Relaxed point defects in MgZr3N4 (I4/mmm)

Each is one defect in a periodic cell, named by the atoms that it adds and removes. Nearby atoms may have rearranged, and its site needn't be the most stable one. Unless it was free, the lattice is the bulk crystal's, which may come from another functional.

Cd in place of one Mg atom (CdMg9N40Zr30), relaxed in r2SCAN:
80
Lattice="-9.0592 4.5296 0 -4.5296 -9.0592 0 -9.0592 -4.5296 9.1025" pbc="T T T"
N -9.055 -6.793 0.001
Zr -6.805 -6.784 0.002
N -4.528 -6.691 0.001
Cd -13.585 -4.527 0.002
N -11.22 -4.526 -0.001
Mg -9.041 -4.521 0.001
N -6.802 -4.523 0
Mg -4.53 -4.513 0.001
N -9.052 -2.251 -0.001
Zr -6.792 -2.263 0.001
N -4.53 -2.275 0.003
Zr -2.268 -2.278 0.002
Zr -11.313 -2.248 0.001
N -11.321 0 0.001
Mg -9.052 -0.013 0.001
N -6.782 -0.002 0.002
Mg -4.541 -0.004 0.001
N -2.362 0 0.003
N -9.056 2.165 0.001
Zr -6.778 2.258 0.001
N -9.054 -4.524 2.241
N -4.529 -4.524 2.249
N -9.053 -0.001 2.25
N -4.53 -0.002 2.25
Zr -6.81 -9.057 2.292
N -11.325 -6.79 2.312
Zr -9.057 -6.797 2.268
N -6.787 -6.795 2.31
N -13.585 -4.527 2.347
Zr -11.306 -4.527 2.286
Zr -6.793 -4.528 2.279
N -11.323 -2.267 2.309
Zr -9.057 -2.255 2.272
N -6.791 -2.263 2.311
Zr -4.526 -2.268 2.278
Zr -13.585 -2.245 2.285
Zr -11.322 0.002 2.282
Zr -6.786 0.003 2.283
Zr -9.055 2.247 2.285
N -11.319 2.269 2.312
Zr -9.052 -4.528 4.535
Mg -6.791 -2.261 4.549
Zr -13.586 -9.058 4.553
N -11.322 -9.059 4.552
Zr -9.06 -9.061 4.553
N -18.116 -6.792 4.552
Mg -15.85 -6.793 4.555
N -13.587 -6.791 4.555
Mg -11.32 -6.794 4.552
N -9.056 -6.793 4.551
N -15.851 -4.528 4.554
Zr -13.589 -4.527 4.57
N -11.321 -4.527 4.552
N -6.791 -4.527 4.55
Mg -15.851 -2.264 4.552
N -13.586 -2.264 4.553
Mg -11.322 -2.262 4.553
N -9.055 -2.264 4.55
Zr -13.582 0.005 4.552
N -11.32 0.002 4.553
Zr -13.586 -11.304 6.819
N -11.323 -11.326 6.794
Zr -15.856 -9.059 6.821
Zr -11.32 -9.058 6.823
Zr -18.116 -6.788 6.827
N -15.85 -6.793 6.794
Zr -13.585 -6.801 6.833
N -11.32 -6.79 6.794
Zr -9.056 -6.81 6.821
Zr -15.85 -4.527 6.827
Zr -11.335 -4.529 6.819
N -9.056 -4.528 6.759
N -15.853 -2.261 6.793
Zr -13.586 -2.258 6.837
N -11.316 -2.265 6.794
Zr -15.832 0.001 6.812
N -18.112 -9.054 6.856
N -13.589 -9.054 6.854
N -18.112 -4.531 6.855
N -13.589 -4.532 6.862
